Relaxed structures: P-6m2 LiPd(10-11) on Cmce KO(110)

7 cells of LiPd(10-11) on 3 of KO(110), with [1-10-1] along [001]; the film is strained by +1.7% and −1.3% in the plane and −0.1% along its normal. The learned potential PET-MAD placed the film on the substrate, for up to three pairs of terminations. DFT then relaxed up to 6 Å on each side of the interface, with the rest of the substrate held and the rest of the film rigid, and the same atoms of each slab alone.

The interface (48 K, 42 Li, 48 O and 42 Pd atoms), relaxed in r2SCAN+rVV10:
180
Lattice="0 6.4235 0 -14.4006 0 0 0 0 44.8" pbc="T T F"
K -10.699 5.008 7.274
K -5.898 5.008 7.274
K -1.098 5.008 7.274
O -13.092 5.947 7.432
O -8.292 5.947 7.432
O -3.492 5.947 7.432
K -9.688 1.607 8.119
K -4.888 1.607 8.119
K -0.088 1.607 8.119
O -12.178 0.432 8.217
O -7.378 0.432 8.217
O -2.578 0.432 8.217
O -10.549 3.647 9.623
O -5.748 3.647 9.623
O -0.948 3.647 9.623
K -12.973 4.822 9.74
K -8.173 4.822 9.74
K -3.373 4.822 9.74
O -9.689 2.761 10.496
O -4.888 2.761 10.496
O -0.088 2.761 10.496
K -12.056 1.616 10.558
K -7.256 1.616 10.558
K -2.456 1.616 10.558
K -10.489 4.818 12.076
K -5.689 4.818 12.076
K -0.889 4.818 12.076
O -12.88 5.98 12.086
O -8.079 5.98 12.086
O -3.279 5.98 12.086
O -11.996 0.443 12.938
O -7.196 0.443 12.938
O -2.396 0.443 12.938
K -14.386 1.606 12.947
K -9.586 1.606 12.947
K -4.786 1.606 12.947
O -10.392 3.655 14.484
O -5.592 3.655 14.484
O -0.792 3.655 14.484
K -12.802 4.818 14.475
K -8.002 4.818 14.475
K -3.202 4.818 14.475
K -11.899 1.606 15.345
K -7.099 1.606 15.345
K -2.298 1.606 15.345
O -14.309 2.768 15.336
O -9.509 2.768 15.336
O -4.708 2.768 15.336
K -10.314 4.818 16.873
K -5.514 4.818 16.873
K -0.714 4.818 16.873
O -12.705 5.98 16.883
O -7.904 5.98 16.883
O -3.104 5.98 16.883
O -11.821 0.443 17.735
O -7.021 0.443 17.735
O -2.221 0.443 17.735
K -14.211 1.606 17.744
K -9.411 1.606 17.744
K -4.611 1.606 17.744
O -10.217 3.655 19.281
O -5.417 3.655 19.281
O -0.617 3.655 19.281
K -12.627 4.818 19.272
K -7.827 4.818 19.272
K -3.027 4.818 19.272
K -11.719 1.61 20.126
K -6.941 1.604 20.113
K -2.108 1.621 20.128
O -9.333 2.768 20.108
O -4.546 2.768 20.128
O -14.142 2.791 20.153
K -10.184 4.812 21.645
K -5.378 4.794 21.644
O -7.751 5.938 21.642
K -0.46 4.9 21.666
O -2.873 5.991 21.651
O -12.542 6.045 21.752
O -6.87 0.399 22.472
O -11.612 0.513 22.527
O -2.049 0.473 22.528
K -4.465 1.526 22.468
K -9.249 1.589 22.463
K -13.923 1.711 22.598
O -10.027 3.606 23.924
O -5.258 3.595 24.002
K -2.826 4.856 23.988
K -7.816 4.9 24.113
O -0.352 3.932 24.233
K -12.26 4.99 24.248
K -6.866 1.643 24.734
K -1.786 1.792 24.766
O -4.403 2.661 24.837
O -9.151 2.8 24.834
K -11.412 1.718 25.049
O -13.853 3.022 25.019
Li -4.925 4.212 25.702
Li -0.372 4.442 26.069
Li -4.557 1.892 26.7
Li -13.325 2.726 26.86
Pd -9.263 3.073 27.204
Li -9.501 6.261 27.168
Li -7.286 4.447 27.301
Li -2.416 6.272 27.284
Pd -11.484 4.8 27.416
Pd -13.544 0.168 27.469
Pd -5.122 5.859 27.543
Pd -7.251 1.136 27.582
Pd -3.065 3.948 27.561
Pd -1.181 2.018 27.687
Li -11.224 2.753 28.874
Li -5.12 3.745 29.007
Li -13.346 4.597 29.024
Li -0.871 0.01 29.241
Li -9.209 1.176 29.205
Li -3.07 1.883 29.175
Li -7.161 5.76 29.311
Pd -11.593 0.238 29.391
Pd -9.533 4.827 29.363
Pd -13.621 2.073 29.502
Pd -7.509 3.038 29.475
Pd -5.426 1.208 29.555
Pd -1.308 3.92 29.566
Pd -3.371 5.755 29.58
Li -11.438 4.662 31.085
Li -13.432 0.071 31.191
Li -1.151 1.922 31.178
Li -9.417 2.909 31.191
Li -3.231 3.753 31.193
Li -5.285 5.605 31.215
Li -7.347 1.086 31.253
Pd -9.773 0.236 31.503
Pd -11.794 2.08 31.501
Pd -5.666 3.033 31.545
Pd -3.606 1.171 31.588
Pd -13.861 3.921 31.551
Pd -7.738 4.84 31.55
Pd -1.528 5.753 31.595
Li -11.658 0.103 33.287
Li -5.486 1.02 33.287
Li -13.715 1.938 33.287
Li -7.543 2.856 33.287
Li -1.372 3.773 33.287
Li -9.601 4.691 33.287
Li -3.429 5.609 33.287
Pd -7.935 0.256 33.583
Pd -1.763 1.174 33.583
Pd -9.992 2.091 33.583
Pd -3.82 3.009 33.583
Pd -12.049 3.927 33.583
Pd -5.878 4.844 33.583
Pd -14.106 5.762 33.583
Li -9.796 0.141 35.367
Li -3.624 1.058 35.367
Li -11.853 1.976 35.367
Li -5.681 2.893 35.367
Li -13.91 3.811 35.367
Li -7.738 4.729 35.367
Li -1.567 5.646 35.367
Pd -6.112 0.26 35.627
Pd -14.341 1.177 35.627
Pd -8.169 2.095 35.627
Pd -1.997 3.013 35.627
Pd -10.226 3.93 35.627
Pd -4.054 4.848 35.627
Pd -12.283 5.766 35.627
Li -7.932 0.161 37.595
Pd -4.257 0.299 37.596
Li -1.761 1.079 37.595
Pd -12.486 1.217 37.596
Li -9.989 1.996 37.595
Pd -6.315 2.134 37.596
Li -3.818 2.914 37.595
Pd -0.143 3.052 37.596
Li -12.047 3.832 37.595
Pd -8.372 3.97 37.596
Li -5.875 4.749 37.595
Pd -2.2 4.887 37.596
Li -14.104 5.667 37.595
Pd -10.429 5.805 37.596

The strained slab of P-6m2 LiPd(10-11) alone (42 Li and 42 Pd atoms), relaxed in r2SCAN+rVV10:
84
Lattice="0 6.4235 0 -14.4006 0 0 0 0 24" pbc="T T F"
Li -10.876 0.903 6.643
Li -4.706 1.818 6.641
Li -12.936 2.737 6.641
Li -6.762 3.654 6.641
Li -0.593 4.572 6.643
Li -8.819 5.49 6.643
Li -2.649 6.407 6.643
Pd -13.405 0.214 7.244
Pd -7.233 1.132 7.245
Pd -1.063 2.048 7.245
Pd -9.289 2.968 7.244
Pd -3.12 3.884 7.245
Pd -11.347 4.803 7.244
Pd -5.176 5.72 7.245
Li -0.902 0.06 8.852
Li -9.131 0.979 8.852
Li -2.96 1.895 8.852
Li -11.189 2.814 8.851
Li -5.017 3.73 8.852
Li -13.246 4.649 8.851
Li -7.074 5.566 8.852
Pd -11.553 0.266 9.208
Pd -5.381 1.183 9.209
Pd -13.61 2.101 9.207
Pd -7.438 3.018 9.209
Pd -1.267 3.935 9.208
Pd -9.496 4.854 9.208
Pd -3.324 5.771 9.208
Li -13.457 0.11 10.903
Li -7.286 1.028 10.903
Li -1.114 1.946 10.903
Li -9.343 2.864 10.903
Li -3.171 3.78 10.903
Li -11.4 4.699 10.902
Li -5.229 5.616 10.903
Pd -9.734 0.269 11.263
Pd -3.562 1.186 11.263
Pd -11.792 2.104 11.263
Pd -5.62 3.021 11.263
Pd -13.849 3.939 11.263
Pd -7.677 4.856 11.264
Pd -1.505 5.774 11.263
Li -11.62 0.128 12.995
Li -5.448 1.046 12.995
Li -13.677 1.963 12.995
Li -7.506 2.881 12.995
Li -1.334 3.799 12.995
Li -9.563 4.716 12.995
Li -3.391 5.634 12.995
Pd -7.897 0.281 13.291
Pd -1.725 1.199 13.291
Pd -9.954 2.117 13.291
Pd -3.783 3.034 13.291
Pd -12.012 3.952 13.291
Pd -5.84 4.87 13.291
Pd -14.069 5.787 13.291
Li -9.758 0.166 15.075
Li -3.586 1.083 15.075
Li -11.815 2.001 15.075
Li -5.644 2.919 15.075
Li -13.872 3.836 15.075
Li -7.701 4.754 15.075
Li -1.529 5.672 15.075
Pd -6.074 0.285 15.335
Pd -14.303 1.203 15.335
Pd -8.131 2.12 15.335
Pd -1.96 3.038 15.335
Pd -10.188 3.956 15.335
Pd -4.017 4.873 15.335
Pd -12.246 5.791 15.335
Li -7.895 0.186 17.303
Pd -4.22 0.324 17.304
Li -1.723 1.104 17.303
Pd -12.449 1.242 17.304
Li -9.952 2.022 17.303
Pd -6.277 2.16 17.304
Li -3.78 2.939 17.303
Pd -0.105 3.077 17.304
Li -12.009 3.857 17.303
Pd -8.334 3.995 17.304
Li -5.837 4.775 17.303
Pd -2.162 4.912 17.304
Li -14.066 5.692 17.303
Pd -10.391 5.83 17.304
